Relaxed structures from a DFT study of W on Se's site in free-standing monolayer WSe2 (2H) under 2% biaxial tension

They can include metastable forms and reference structures, such as a clean host or a free molecule. Learned potentials proposed many of the starting structures, and made any amorphous part.

A slab (Se71W37, charge +2), relaxed in r2SCAN+rVV10:
108
Lattice="20.191 0 0 -10.0955 17.4859 0 0 0 19" pbc="T T F"
Se 0.001 1.942 7.747
Se 3.408 1.903 7.902
Se 16.785 1.904 7.903
Se -1.67 4.911 7.903
Se 1.671 4.913 7.902
Se 5.05 4.857 7.943
Se 15.142 4.857 7.943
Se 0 7.826 7.936
Se 10.096 13.597 7.943
Se -8.359 16.496 7.903
Se -4.999 16.485 7.936
Se 5 16.486 7.936
Se 8.36 16.496 7.903
Se 6.746 1.941 7.952
Se 10.096 1.943 7.959
Se 13.446 1.941 7.952
Se 8.416 4.858 7.956
Se 11.776 4.858 7.957
Se -3.372 7.784 7.952
Se 3.373 7.784 7.951
Se 6.734 7.772 7.956
Se 10.096 7.77 7.957
Se 13.458 7.772 7.957
Se -5.049 10.684 7.959
Se -1.685 10.696 7.959
Se 1.686 10.696 7.959
Se 5.05 10.684 7.959
Se 8.414 10.681 7.956
Se 11.778 10.681 7.957
Se -6.722 13.586 7.952
Se -3.356 13.591 7.959
Se 0 13.599 7.962
Se 3.357 13.591 7.959
Se 6.723 13.586 7.952
Se -1.671 16.51 7.959
Se 1.672 16.51 7.959
W 0.001 0.045 9.498
W -1.641 2.89 9.499
W 1.645 2.891 9.495
W 10.096 0.003 9.606
W 5.042 2.909 9.577
W 8.416 2.916 9.602
W 11.777 2.916 9.602
W 15.149 2.908 9.577
W -3.358 5.825 9.577
W 3.359 5.825 9.577
W 6.727 5.825 9.596
W 10.096 5.83 9.602
W 13.465 5.825 9.596
W 0 5.87 9.552
W 5.052 8.742 9.602
W 8.416 8.741 9.602
W 11.776 8.74 9.602
W 15.14 8.742 9.602
W -1.685 8.75 9.597
W 1.686 8.75 9.597
W -3.368 11.654 9.606
W 0 11.659 9.607
W 3.369 11.654 9.606
W 6.732 11.653 9.602
W 10.096 11.66 9.596
W 13.46 11.653 9.602
W -8.411 14.577 9.577
W -5.042 14.564 9.597
W -1.68 14.569 9.607
W 1.681 14.569 9.607
W 5.042 14.564 9.597
W 8.412 14.578 9.576
W -6.693 17.463 9.552
W -3.356 17.483 9.597
W 3.357 17.483 9.597
W 6.694 17.464 9.552
W 0.005 1.943 11.104
Se 3.327 1.92 11.19
Se 6.721 1.945 11.236
Se 10.096 1.947 11.25
Se 13.471 1.945 11.236
Se 16.865 1.92 11.19
Se -1.644 4.834 11.191
Se 1.645 4.834 11.19
Se 5.036 4.849 11.228
Se 15.155 4.849 11.228
Se 8.41 4.859 11.245
Se 11.782 4.859 11.245
Se -3.362 7.761 11.236
Se 0.001 7.782 11.233
Se 3.364 7.761 11.236
Se 6.731 7.766 11.244
Se 10.096 7.77 11.249
Se 13.46 7.766 11.245
Se -5.052 10.682 11.25
Se -1.685 10.686 11.249
Se 1.686 10.686 11.249
Se 5.053 10.682 11.25
Se 8.417 10.686 11.245
Se 11.775 10.686 11.245
Se -6.737 13.606 11.236
Se -3.365 13.596 11.249
Se 3.366 13.596 11.249
Se 6.738 13.606 11.236
Se 10.096 13.613 11.228
Se -5.037 16.507 11.233
Se -1.68 16.515 11.249
Se 1.681 16.515 11.249
Se 5.038 16.507 11.233
Se -8.413 16.557 11.191
Se 8.414 16.557 11.19
Se 0 13.599 11.253

A slab (Se71W37, charge +2), relaxed in r2SCAN+rVV10:
108
Lattice="20.191 0 0 -10.0955 17.4859 0 0 0 19" pbc="T T F"
Se 0 1.943 7.747
Se 3.408 1.905 7.901
Se 16.785 1.907 7.906
Se -1.671 4.91 7.906
Se 1.671 4.913 7.901
Se 5.051 4.858 7.943
Se -0.001 7.826 7.936
Se 3.373 7.784 7.949
Se 6.722 13.586 7.948
Se 10.096 13.596 7.94
Se -8.358 16.496 7.899
Se -5 16.487 7.936
Se 4.999 16.488 7.935
Se 8.358 16.497 7.898
Se 6.747 1.943 7.953
Se 10.097 1.945 7.963
Se 13.446 1.944 7.957
Se 8.418 4.859 7.96
Se 11.777 4.859 7.963
Se 15.142 4.858 7.95
Se -3.373 7.783 7.956
Se 6.735 7.772 7.956
Se 10.097 7.77 7.961
Se 13.459 7.771 7.962
Se -5.049 10.683 7.961
Se -1.686 10.696 7.959
Se 1.685 10.697 7.956
Se 5.05 10.684 7.956
Se 8.414 10.68 7.955
Se 11.779 10.68 7.958
Se -6.721 13.585 7.951
Se -3.356 13.591 7.959
Se -0.001 13.6 7.961
Se 3.356 13.592 7.956
Se -1.671 16.512 7.96
Se 1.671 16.512 7.96
W 0 0.042 9.493
W -1.64 2.89 9.502
W 1.645 2.892 9.495
W 6.739 -0.002 9.597
W 10.096 0.003 9.608
W 5.042 2.909 9.576
W 8.415 2.917 9.605
W 11.777 2.917 9.608
W 15.151 2.908 9.582
W -3.357 5.825 9.582
W 3.358 5.826 9.575
W 6.728 5.826 9.597
W 10.096 5.83 9.607
W 13.465 5.826 9.603
W 0.001 5.869 9.552
W 5.052 8.742 9.6
W 8.415 8.741 9.603
W 11.777 8.741 9.606
W 15.14 8.742 9.607
W -1.685 8.751 9.599
W 1.686 8.751 9.595
W -3.368 11.655 9.607
W 0 11.659 9.605
W 3.369 11.655 9.603
W 6.732 11.654 9.599
W 10.096 11.66 9.595
W 13.459 11.654 9.603
W -8.412 14.578 9.574
W -5.042 14.564 9.596
W -1.681 14.57 9.606
W 1.681 14.57 9.605
W 5.042 14.564 9.594
W 8.412 14.578 9.572
W -6.696 17.466 9.55
W 3.357 17.484 9.599
W 6.696 17.465 9.551
W 0.007 1.936 11.103
Se 3.326 1.921 11.189
Se 6.719 1.945 11.237
Se 13.472 1.944 11.24
Se 16.868 1.919 11.193
Se -1.641 4.833 11.193
Se 1.646 4.833 11.189
Se 15.157 4.849 11.234
Se 5.035 4.85 11.227
Se 8.408 4.86 11.248
Se -3.361 7.762 11.24
Se 0.002 7.783 11.232
Se 3.363 7.761 11.234
Se 6.73 7.768 11.244
Se -1.684 10.687 11.25
Se 1.686 10.687 11.247
Se 5.052 10.683 11.246
Se 8.416 10.688 11.243
Se 11.774 10.689 11.246
Se -6.739 13.608 11.235
Se -3.366 13.598 11.249
Se 3.366 13.597 11.246
Se 6.738 13.607 11.232
Se 10.095 13.614 11.224
Se -5.039 16.509 11.232
Se 5.039 16.506 11.232
Se -8.415 16.558 11.188
Se 8.416 16.557 11.187
Se 10.095 1.946 11.253
Se 11.781 4.859 11.251
Se 10.095 7.772 11.252
Se 13.46 7.768 11.251
Se -5.052 10.685 11.252
Se 0.001 13.6 11.251
Se -1.681 16.515 11.25
Se 1.681 16.514 11.25

A slab (Se71W37, charge +2, net moment 2 μB), relaxed in r2SCAN+rVV10:
108
Lattice="20.191 0 0 -10.0955 17.4859 0 0 0 19" pbc="T T F"
Se -0.006 1.943 7.744
Se 3.416 1.902 7.88
Se 16.824 1.947 7.924
Se -1.689 4.854 7.924
Se 1.662 4.923 7.881
Se 5.048 4.852 7.942
Se -0.009 7.8 7.94
Se 10.098 13.598 7.942
Se -8.353 16.486 7.879
Se -4.993 16.48 7.926
Se 5.017 16.505 7.94
Se 8.343 16.496 7.881
Se 6.744 1.947 7.952
Se 10.101 1.944 7.966
Se 13.455 1.946 7.958
Se 8.41 4.856 7.962
Se 11.774 4.862 7.966
Se 15.14 4.857 7.953
Se -3.372 7.772 7.958
Se 3.364 7.779 7.951
Se 6.729 7.773 7.963
Se 10.095 7.769 7.967
Se 13.453 7.769 7.966
Se -5.048 10.677 7.966
Se -1.689 10.685 7.961
Se 1.682 10.693 7.959
Se 5.05 10.682 7.962
Se 8.408 10.683 7.963
Se 11.775 10.686 7.962
Se -6.73 13.583 7.952
Se -3.355 13.588 7.956
Se 0.005 13.595 7.962
Se 3.357 13.594 7.959
Se 6.721 13.594 7.951
Se -1.669 16.508 7.956
Se 1.678 16.517 7.96
W 0.008 0.042 9.442
W 1.647 2.883 9.442
W -6.691 17.461 9.54
W 6.741 -0.001 9.592
W 13.461 0 9.601
W 16.804 0.013 9.556
W -1.596 2.862 9.558
W 5.028 2.901 9.574
W 8.414 2.914 9.607
W 11.781 2.921 9.61
W 15.15 2.915 9.591
W -0.024 5.838 9.556
W 3.353 5.815 9.57
W 6.721 5.826 9.601
W 10.087 5.826 9.611
W 13.464 5.824 9.608
W 16.827 5.819 9.591
W -1.685 8.739 9.601
W 1.677 8.745 9.596
W 5.04 8.738 9.606
W 8.413 8.74 9.609
W 11.774 8.748 9.611
W 15.137 8.733 9.61
W -3.366 11.656 9.608
W -0.006 11.651 9.607
W 3.369 11.653 9.607
W 6.729 11.663 9.606
W 10.091 11.663 9.601
W 13.46 11.653 9.607
W -8.413 14.592 9.574
W -5.044 14.559 9.592
W -1.677 14.566 9.605
W 1.683 14.576 9.607
W 5.041 14.571 9.596
W 8.416 14.585 9.57
W -0.001 17.484 9.608
W 0.218 1.814 11.193
Se 3.289 1.903 11.185
Se 6.711 1.944 11.234
Se 13.474 1.944 11.246
Se 16.883 1.943 11.216
Se -1.656 4.805 11.216
Se 1.628 4.802 11.168
Se 5.024 4.841 11.227
Se 15.153 4.849 11.243
Se 3.35 7.748 11.235
Se -3.361 7.756 11.246
Se -0.003 7.758 11.232
Se 6.723 7.768 11.249
Se 1.682 10.682 11.249
Se 8.41 10.691 11.249
Se -6.743 13.613 11.235
Se -3.366 13.599 11.248
Se 3.366 13.599 11.248
Se 6.741 13.622 11.235
Se 10.095 13.625 11.227
Se -5.036 16.505 11.222
Se -1.684 16.512 11.248
Se 5.056 16.52 11.232
Se -8.418 16.596 11.185
Se 8.432 16.586 11.168
Se 10.098 1.943 11.252
Se 8.4 4.855 11.252
Se 11.777 4.861 11.255
Se 10.093 7.77 11.256
Se 13.455 7.767 11.255
Se -5.049 10.68 11.252
Se -1.687 10.678 11.252
Se 5.05 10.682 11.252
Se 11.772 10.695 11.253
Se 0.003 13.596 11.251
Se 1.685 16.519 11.252

A slab (Se71W37), relaxed in r2SCAN+rVV10:
108
Lattice="20.191 0 0 -10.0955 17.4859 0 0 0 19" pbc="T T F"
Se 1.721 5.101 7.728
Se 8.223 16.36 7.731
Se 3.44 1.937 7.897
Se 5.098 4.889 7.911
Se -0.017 7.836 7.926
Se 6.764 7.777 7.921
Se 3.393 7.872 7.882
Se 1.652 10.729 7.922
Se 5.03 10.696 7.905
Se 8.424 10.653 7.921
Se 6.657 13.527 7.882
Se 10.093 13.54 7.911
Se 3.313 13.606 7.923
Se -8.369 16.448 7.895
Se 4.985 16.498 7.927
Se 10.112 1.948 7.982
Se 13.49 1.941 7.976
Se 16.897 1.923 7.978
Se 6.737 1.97 7.976
Se -1.629 4.805 7.978
Se 11.827 4.839 7.983
Se 15.204 4.822 8.001
Se 8.458 4.85 7.958
Se -3.348 7.747 7.976
Se 10.138 7.746 7.957
Se 13.5 7.737 7.983
Se 11.807 10.649 7.958
Se -5.044 10.668 7.982
Se -1.71 10.71 7.962
Se -6.749 13.579 7.976
Se -3.4 13.615 7.984
Se -0.044 13.626 7.959
Se -5.062 16.522 7.974
Se -1.713 16.537 7.984
Se 1.648 16.526 7.962
Se 0.111 1.878 8.101
W 1.879 3.265 9.4
W 9.898 17.14 9.4
W 0.078 5.879 9.539
W 3.407 5.938 9.508
W 8.34 14.48 9.508
W 6.727 17.395 9.54
W 3.36 0 9.611
W 6.695 0.024 9.624
W 10.08 0.009 9.621
W 8.427 2.925 9.618
W 11.808 2.902 9.627
W 15.199 2.861 9.621
W 5.036 2.97 9.579
W -3.291 5.807 9.621
W 6.762 5.846 9.572
W 10.13 5.817 9.61
W 13.507 5.801 9.631
W -5.022 8.722 9.626
W 8.436 8.729 9.575
W 11.805 8.718 9.61
W -1.684 8.766 9.601
W 1.694 8.789 9.554
W 5.066 8.774 9.551
W 6.713 11.626 9.551
W 10.096 11.619 9.572
W 13.459 11.638 9.617
W -3.38 11.667 9.621
W -0.02 11.68 9.593
W 3.348 11.668 9.563
W 5.014 14.539 9.554
W -5.085 14.589 9.624
W -1.713 14.589 9.619
W 1.653 14.578 9.593
W 11.725 14.551 9.578
W 3.345 17.476 9.601
W -1.591 2.861 9.655
W 0.656 1.567 10.654
Se 16.93 1.844 11.244
Se 3.278 1.994 11.24
Se 6.701 1.988 11.245
Se -1.545 4.817 11.243
Se 5.049 4.93 11.192
Se 8.426 4.873 11.244
Se 1.757 4.991 11.189
Se 0.029 7.802 11.204
Se 3.388 7.832 11.192
Se 6.74 7.788 11.208
Se 10.109 7.764 11.242
Se 1.679 10.706 11.216
Se 5.038 10.692 11.204
Se 8.403 10.668 11.208
Se 11.77 10.666 11.244
Se -6.783 13.601 11.245
Se -0.02 13.612 11.246
Se 3.347 13.594 11.217
Se 6.69 13.55 11.192
Se 10.034 13.561 11.192
Se 8.337 16.384 11.188
Se 5.037 16.474 11.204
Se -8.501 16.559 11.241
Se 10.105 1.948 11.265
Se 13.498 1.916 11.263
Se 11.811 4.845 11.266
Se 15.215 4.816 11.259
Se 13.488 7.749 11.266
Se -3.323 7.753 11.263
Se -5.047 10.675 11.264
Se -1.683 10.702 11.25
Se -3.396 13.613 11.262
Se -5.078 16.531 11.272
Se -1.71 16.535 11.262
Se 1.669 16.508 11.25

A slab (Se71W37, net moment 2 μB), relaxed in r2SCAN+rVV10:
108
Lattice="20.191 0 0 -10.0955 17.4859 0 0 0 19" pbc="T T F"
Se 3.523 1.864 7.758
Se 16.67 1.864 7.758
Se 6.795 1.923 7.878
Se 10.096 1.927 7.897
Se 13.397 1.923 7.878
Se 0 2.017 7.913
Se -1.695 4.925 7.856
Se 1.695 4.924 7.856
Se 5.075 4.877 7.895
Se 8.426 4.874 7.906
Se 11.765 4.874 7.906
Se 15.117 4.877 7.895
Se -3.381 7.776 7.947
Se 3.382 7.775 7.947
Se 6.741 7.802 7.934
Se 10.096 7.805 7.934
Se 13.451 7.802 7.934
Se -3.359 13.574 7.944
Se 0.001 13.565 7.944
Se 3.361 13.574 7.944
Se -5.013 16.475 7.912
Se -1.667 16.479 7.913
Se 1.669 16.479 7.913
Se 5.015 16.475 7.912
Se -8.426 16.56 7.934
Se 8.427 16.56 7.934
Se 0 7.761 7.961
Se -5.056 10.696 7.957
Se -1.684 10.662 7.961
Se 1.685 10.661 7.961
Se 5.057 10.696 7.957
Se 8.419 10.721 7.955
Se 11.772 10.721 7.955
Se -6.742 13.618 7.952
Se 6.743 13.618 7.952
Se 10.096 13.646 7.965
W 1.94 2.943 9.393
W 18.253 2.944 9.394
W 3.41 0.015 9.525
W 16.783 0.015 9.525
W 5.111 2.898 9.498
W 8.434 2.914 9.539
W 11.758 2.914 9.539
W 15.081 2.898 9.498
W -3.337 17.477 9.544
W 3.338 17.477 9.544
W 0.001 0.109 9.596
W 0 5.795 9.578
W 3.378 5.806 9.554
W 6.748 5.839 9.552
W 10.096 5.844 9.557
W 13.444 5.84 9.552
W 16.813 5.807 9.554
W -1.688 8.716 9.601
W 1.689 8.716 9.601
W 5.059 8.747 9.591
W 15.133 8.747 9.591
W 8.417 8.765 9.585
W 11.774 8.765 9.585
W -3.364 11.645 9.599
W 0 11.633 9.6
W 3.365 11.645 9.599
W -6.734 11.679 9.6
W 6.735 11.679 9.6
W 10.096 11.693 9.602
W -8.407 14.626 9.591
W -5.036 14.562 9.581
W -1.677 14.553 9.579
W 1.678 14.553 9.579
W 5.037 14.562 9.581
W 8.408 14.626 9.591
W 0.001 17.472 9.553
W 0.001 2.505 10.88
Se 3.441 1.94 11.152
Se 6.76 1.941 11.176
Se 10.096 1.938 11.189
Se 13.432 1.941 11.176
Se 16.751 1.941 11.152
Se -1.683 4.778 11.218
Se 1.683 4.777 11.218
Se 5.08 4.83 11.172
Se 15.112 4.83 11.172
Se 8.422 4.856 11.191
Se 11.769 4.856 11.191
Se -3.381 7.734 11.224
Se 0 7.73 11.234
Se 3.382 7.734 11.224
Se 6.743 7.767 11.219
Se 10.096 7.778 11.218
Se 13.448 7.767 11.219
Se -5.055 10.688 11.239
Se -1.685 10.662 11.242
Se 1.686 10.662 11.242
Se 5.056 10.688 11.239
Se 8.418 10.706 11.238
Se 11.774 10.706 11.238
Se -6.733 13.636 11.235
Se -3.358 13.596 11.231
Se 0.001 13.587 11.229
Se 3.359 13.596 11.231
Se 6.734 13.636 11.235
Se 10.096 13.658 11.233
Se -5.026 16.525 11.19
Se -1.674 16.51 11.204
Se 1.676 16.51 11.203
Se 5.027 16.525 11.19
Se -8.404 16.626 11.213
Se 8.405 16.626 11.213

A slab (Se71W37, net moment 2 μB), relaxed in r2SCAN+rVV10:
108
Lattice="20.191 0 0 -10.0955 17.4859 0 0 0 19" pbc="T T F"
Se -0.004 1.94 7.813
Se 3.394 1.917 7.849
Se 16.787 1.918 7.838
Se -1.683 4.924 7.809
Se 1.675 4.894 7.85
Se -8.354 16.478 7.808
Se 8.372 16.492 7.838
Se 6.738 1.94 7.895
Se 10.094 1.941 7.905
Se 13.448 1.942 7.893
Se 5.04 4.852 7.895
Se 8.406 4.853 7.902
Se 11.769 4.854 7.896
Se 15.134 4.86 7.879
Se -3.372 7.789 7.879
Se 0.001 7.81 7.877
Se 3.367 7.778 7.895
Se 6.724 7.766 7.902
Se 10.088 7.766 7.898
Se 13.454 7.772 7.889
Se -5.045 10.687 7.89
Se -1.678 10.699 7.891
Se 1.689 10.697 7.9
Se 5.046 10.684 7.905
Se 8.406 10.678 7.896
Se 11.776 10.679 7.889
Se -6.718 13.583 7.879
Se -3.351 13.596 7.891
Se 0.009 13.604 7.903
Se 3.367 13.601 7.905
Se 6.724 13.589 7.893
Se 10.094 13.59 7.879
Se -5.012 16.495 7.876
Se -1.669 16.513 7.9
Se 1.685 16.515 7.905
Se 5.035 16.507 7.903
W 18.466 2.971 9.437
W 10.125 17.419 9.436
W 10.1 0 9.548
W 13.46 0.006 9.545
W 16.833 0.004 9.514
W 1.675 2.909 9.477
W 5.039 2.898 9.523
W 8.409 2.911 9.545
W 11.777 2.915 9.543
W 15.143 2.914 9.517
W -3.363 5.838 9.505
W 3.348 5.829 9.523
W 6.722 5.823 9.542
W 10.09 5.825 9.542
W 13.456 5.83 9.529
W -0.013 5.856 9.498
W 5.044 8.74 9.545
W 8.408 8.739 9.542
W 11.775 8.74 9.534
W 15.14 8.744 9.53
W -1.687 8.754 9.526
W 1.684 8.751 9.535
W -3.362 11.658 9.535
W 0.003 11.661 9.542
W 3.368 11.66 9.548
W 6.731 11.655 9.543
W 10.095 11.652 9.529
W 13.461 11.653 9.53
W -8.402 14.568 9.505
W -5.039 14.561 9.526
W -1.677 14.571 9.542
W 1.689 14.574 9.549
W 5.053 14.567 9.545
W 8.412 14.57 9.517
W -6.71 17.459 9.497
W -3.356 17.481 9.535
W -0.056 1.907 11.055
Se 3.319 1.91 11.146
Se 1.633 4.832 11.146
Se -1.668 4.851 11.144
Se -8.409 16.529 11.144
Se 6.716 1.938 11.179
Se 10.095 1.944 11.188
Se 13.473 1.952 11.18
Se 16.866 1.957 11.152
Se 5.025 4.843 11.169
Se 8.405 4.855 11.185
Se 11.779 4.86 11.18
Se 15.151 4.861 11.156
Se -3.365 7.767 11.165
Se -0.007 7.778 11.164
Se 3.355 7.761 11.179
Se 6.725 7.765 11.185
Se 10.094 7.77 11.181
Se 13.46 7.77 11.173
Se -5.049 10.684 11.174
Se -1.684 10.686 11.179
Se 1.683 10.686 11.186
Se 5.05 10.684 11.188
Se 8.417 10.685 11.181
Se 11.777 10.685 11.174
Se -6.733 13.601 11.165
Se -3.364 13.597 11.179
Se 0.003 13.601 11.187
Se 3.372 13.602 11.192
Se 6.745 13.605 11.181
Se 10.104 13.604 11.156
Se -5.044 16.504 11.164
Se -1.681 16.513 11.186
Se 1.689 16.518 11.192
Se 5.063 16.523 11.174
Se 8.445 16.542 11.151

A slab (Se71W37, charge +1, net moment 1 μB), relaxed in r2SCAN+rVV10:
108
Lattice="20.191 0 0 -10.0955 17.4859 0 0 0 19" pbc="T T F"
Se 0 1.942 7.83
Se 3.419 1.906 7.818
Se 16.775 1.908 7.82
Se -1.679 4.918 7.82
Se 1.678 4.921 7.818
Se -8.356 16.486 7.82
Se 8.357 16.486 7.82
Se 6.749 1.941 7.878
Se 10.096 1.94 7.887
Se 13.443 1.941 7.878
Se 5.054 4.86 7.872
Se 8.417 4.857 7.88
Se 11.774 4.857 7.88
Se 15.137 4.86 7.872
Se -3.373 7.787 7.878
Se 0 7.805 7.883
Se 3.373 7.787 7.878
Se 6.733 7.774 7.88
Se 10.096 7.771 7.881
Se 13.459 7.774 7.88
Se -5.046 10.686 7.888
Se -1.683 10.693 7.891
Se 1.683 10.693 7.891
Se 5.046 10.686 7.887
Se 8.411 10.681 7.88
Se 11.78 10.681 7.88
Se -6.72 13.584 7.878
Se -3.358 13.595 7.891
Se 0 13.599 7.896
Se 3.358 13.595 7.891
Se 6.72 13.585 7.878
Se 10.096 13.592 7.872
Se -5.017 16.496 7.884
Se -1.675 16.51 7.891
Se 1.675 16.51 7.891
Se 5.019 16.497 7.883
W 1.761 2.959 9.438
W 18.434 2.957 9.444
W 10.096 17.397 9.442
W 6.74 0.002 9.53
W 10.096 0 9.536
W 13.452 0.002 9.529
W 5.054 2.908 9.506
W 8.416 2.916 9.528
W 11.776 2.916 9.528
W 15.137 2.908 9.506
W -3.364 5.836 9.507
W -0.001 5.841 9.497
W 3.364 5.836 9.506
W 6.734 5.83 9.52
W 10.096 5.829 9.525
W 13.457 5.83 9.52
W -1.69 8.749 9.529
W 1.69 8.749 9.529
W 5.052 8.743 9.528
W 8.414 8.742 9.525
W 11.777 8.742 9.525
W 15.14 8.743 9.528
W -3.366 11.656 9.536
W 0 11.657 9.538
W 3.366 11.656 9.536
W 6.731 11.653 9.528
W 10.096 11.653 9.52
W 13.46 11.653 9.528
W -8.405 14.568 9.507
W -5.045 14.561 9.53
W -1.682 14.571 9.538
W 1.682 14.571 9.538
W 5.046 14.561 9.529
W 8.405 14.568 9.506
W -6.719 17.478 9.497
W 6.72 17.479 9.497
W 0.007 1.943 10.925
Se 3.354 1.934 11.145
Se 16.837 1.935 11.146
Se -1.671 4.851 11.147
Se 1.671 4.851 11.145
Se -8.411 16.527 11.147
Se 8.412 16.527 11.146
Se 6.728 1.949 11.168
Se 10.096 1.947 11.175
Se 13.464 1.948 11.167
Se 5.047 4.856 11.151
Se 8.413 4.86 11.168
Se 11.779 4.86 11.168
Se 15.144 4.856 11.151
Se -3.369 7.765 11.168
Se 0 7.771 11.16
Se 3.37 7.765 11.167
Se 6.734 7.768 11.168
Se 10.096 7.771 11.169
Se 13.458 7.768 11.168
Se -5.052 10.682 11.175
Se -1.685 10.684 11.18
Se 1.685 10.684 11.18
Se 5.052 10.683 11.175
Se 8.417 10.683 11.168
Se 11.774 10.683 11.168
Se -6.737 13.598 11.168
Se -3.367 13.598 11.18
Se 0 13.599 11.182
Se 3.367 13.598 11.18
Se 6.737 13.599 11.167
Se 10.095 13.601 11.151
Se -5.047 16.513 11.16
Se -1.682 16.516 11.18
Se 1.683 16.516 11.18
Se 5.048 16.514 11.16

A slab (Se71W37, charge +1, net moment 1 μB), relaxed in r2SCAN+rVV10:
108
Lattice="20.191 0 0 -10.0955 17.4859 0 0 0 19" pbc="T T F"
Se 0 1.942 7.833
Se 3.418 1.906 7.819
Se 16.774 1.906 7.819
Se -1.678 4.919 7.819
Se 1.68 4.919 7.819
Se -8.355 16.484 7.818
Se 8.357 16.484 7.818
Se 6.75 1.94 7.878
Se 10.097 1.939 7.888
Se 13.444 1.94 7.878
Se 5.055 4.859 7.872
Se 8.419 4.856 7.88
Se 11.775 4.856 7.88
Se 15.138 4.859 7.873
Se -3.372 7.786 7.878
Se 0.001 7.803 7.884
Se 3.374 7.786 7.877
Se 6.734 7.773 7.879
Se 10.097 7.77 7.881
Se 13.46 7.773 7.88
Se -5.044 10.685 7.888
Se -1.682 10.692 7.891
Se 1.684 10.692 7.891
Se 5.047 10.686 7.887
Se 8.412 10.68 7.879
Se 11.781 10.68 7.88
Se -6.719 13.583 7.877
Se -3.357 13.594 7.891
Se 0.001 13.598 7.896
Se 3.359 13.594 7.891
Se 6.721 13.583 7.877
Se 10.097 13.591 7.872
Se -5.017 16.496 7.884
Se -1.674 16.509 7.891
Se 1.677 16.509 7.891
Se 5.02 16.496 7.884
W 1.761 2.958 9.441
W 18.43 2.958 9.441
W 10.096 17.393 9.44
W 6.741 0.002 9.529
W 10.097 -0.001 9.536
W 13.452 0.001 9.53
W 5.055 2.907 9.506
W 8.417 2.915 9.528
W 11.777 2.915 9.528
W 15.137 2.907 9.507
W -3.363 5.836 9.507
W 0.001 5.839 9.498
W 3.365 5.836 9.506
W 6.735 5.829 9.519
W 10.097 5.828 9.525
W 13.458 5.829 9.52
W -1.689 8.748 9.53
W 1.691 8.748 9.529
W 5.053 8.743 9.527
W 8.415 8.741 9.524
W 11.778 8.741 9.525
W 15.141 8.742 9.528
W -3.365 11.655 9.536
W 0.001 11.656 9.538
W 3.367 11.655 9.536
W 6.732 11.652 9.527
W 10.097 11.651 9.519
W 13.461 11.652 9.528
W -8.403 14.567 9.506
W -5.044 14.56 9.529
W -1.681 14.57 9.538
W 1.684 14.57 9.538
W 5.047 14.56 9.529
W 8.406 14.567 9.506
W -6.719 17.478 9.496
W 6.721 17.478 9.497
W 0 1.939 10.923
Se 3.356 1.934 11.146
Se 16.837 1.934 11.147
Se -1.67 4.85 11.147
Se 1.672 4.851 11.146
Se 10.097 13.6 11.15
Se -8.411 16.525 11.146
Se 8.413 16.525 11.146
Se 6.729 1.948 11.168
Se 10.097 1.946 11.175
Se 13.464 1.947 11.168
Se 5.048 4.855 11.15
Se 8.414 4.859 11.168
Se 11.78 4.859 11.169
Se 15.145 4.855 11.151
Se -3.368 7.765 11.168
Se 0.001 7.77 11.16
Se 3.371 7.765 11.167
Se 6.735 7.768 11.168
Se 10.096 7.77 11.169
Se 13.459 7.768 11.169
Se -5.051 10.682 11.175
Se -1.684 10.683 11.18
Se 1.686 10.683 11.18
Se 5.053 10.682 11.174
Se 8.418 10.683 11.168
Se 11.776 10.683 11.168
Se -6.736 13.598 11.167
Se -3.366 13.597 11.18
Se 0.001 13.598 11.182
Se 3.368 13.597 11.18
Se 6.738 13.597 11.167
Se -5.046 16.512 11.16
Se -1.681 16.515 11.18
Se 1.684 16.515 11.18
Se 5.049 16.513 11.16
